Relaxed surfaces of AsTiIr (F-43m)

Miller indices refer to the conventional cell with roughly a = 5.9 Å. A slab's termination, or an adsorbate's site, needn't be the most stable one. Unless it was free, the lattice is the bulk crystal's, which may come from another functional.

A (111) slab (5 As, 5 Ir and 5 Ti atoms), relaxed in r2SCAN with the first 7 atoms held:
15
Lattice="4.1724 0 0 -2.0862 3.6134 0 0 0 30.0303" pbc="T T F"
Ir 0 0 11.608
As 0 2.409 12.46
Ti 0 0 14.163
Ir 0 2.409 15.015
As 2.086 1.204 15.867
Ti 0 2.409 17.57
Ir 2.086 1.204 18.422
Ti 0 2.409 7.462
Ir 2.086 1.204 8.214
As 0 0 9.018
Ti 2.086 1.204 10.762
As 0 0 19.264
Ti 2.086 1.204 20.99
Ir 0 0 21.77
As 0 2.409 22.447

A (110) slab (7 As, 7 Ir and 7 Ti atoms), relaxed in r2SCAN:
21
Lattice="4.1724 0 0 0 5.9007 0 0 0 27.2172" pbc="T T F"
As 0 5.793 7.233
Ti 0 2.964 7.428
Ir 2.086 1.502 7.51
Ti 2.086 0.023 9.397
As 2.086 2.986 9.45
Ir 0 4.396 9.46
As 0 0.01 11.522
Ir 2.086 1.487 11.524
Ti 0 2.952 11.532
Ti 2.086 0.009 13.609
As 2.086 2.961 13.609
Ir 0 4.434 13.609
As 0 0.01 15.695
Ir 2.086 1.487 15.693
Ti 0 2.952 15.685
Ti 2.086 0.023 17.82
As 2.086 2.986 17.767
Ir 0 4.396 17.757
Ir 2.086 1.502 19.708
Ti 0 2.964 19.789
As 0 5.793 19.984

A (331) slab (10 As, 10 Ir and 10 Ti atoms), relaxed in r2SCAN with the first 12 atoms held:
30
Lattice="4.1724 0 0 2.0862 9.0935 0 0 0 27.5602" pbc="T T F"
Ti 4.172 3.829 11.411
Ir 2.086 2.393 11.75
As 4.172 0.957 12.088
Ti 2.086 7.179 12.765
Ir 4.172 5.743 13.103
As 2.086 4.307 13.442
Ti 2.086 1.436 14.119
Ir 0 0 14.457
As 4.172 7.658 14.795
Ti 4.172 4.786 15.472
Ir 2.086 3.35 15.811
As 4.172 1.914 16.149
Ti 4.173 2.756 7.538
Ir 2.086 1.434 7.89
As 2.086 8.931 7.921
Ti 2.086 6.281 8.667
Ir 4.172 4.784 9.022
As 2.086 3.407 9.363
Ti 2.086 0.454 10.074
Ir 2.086 8.091 10.431
As 4.172 6.687 10.707
Ti 2.086 8.185 16.864
Ir 4.172 6.704 17.14
As 2.086 5.322 17.436
Ti 2.086 2.382 18.216
Ir 4.172 1.008 18.519
As 4.172 8.608 18.898
Ti 4.172 5.889 19.458
Ir 2.086 4.387 19.677
As 4.172 3.111 20.003

A (100) slab (10 As, 10 Ir and 10 Ti atoms), relaxed in r2SCAN:
30
Lattice="5.9007 0 0 0 5.9007 0 0 0 29.4516" pbc="T T F"
Ir 1.475 4.425 7.734
As 5.784 0.117 8.733
As 3.067 2.834 8.733
Ti 2.97 0.02 8.881
Ti 5.881 2.931 8.881
Ir 1.475 1.475 10.331
Ir 4.425 4.425 10.332
As 2.957 0.007 11.793
Ti 5.899 0.002 11.757
Ti 2.952 2.948 11.757
As 5.894 2.943 11.793
Ir 1.475 4.425 13.243
Ir 4.425 1.475 13.255
As 0.002 0 14.726
Ti 2.947 0 14.726
Ti 0.003 2.95 14.726
As 2.949 2.95 14.726
Ir 1.475 1.475 16.209
Ir 4.425 4.425 16.197
Ti 2.952 2.953 17.694
As 5.894 2.957 17.659
As 2.957 5.894 17.659
Ti 5.899 5.898 17.694
Ir 4.425 1.475 19.12
Ir 1.475 4.425 19.12
Ti 5.881 2.97 20.571
Ti 2.97 5.881 20.571
As 3.067 3.067 20.719
As 5.784 5.784 20.719
Ir 1.475 1.475 21.717
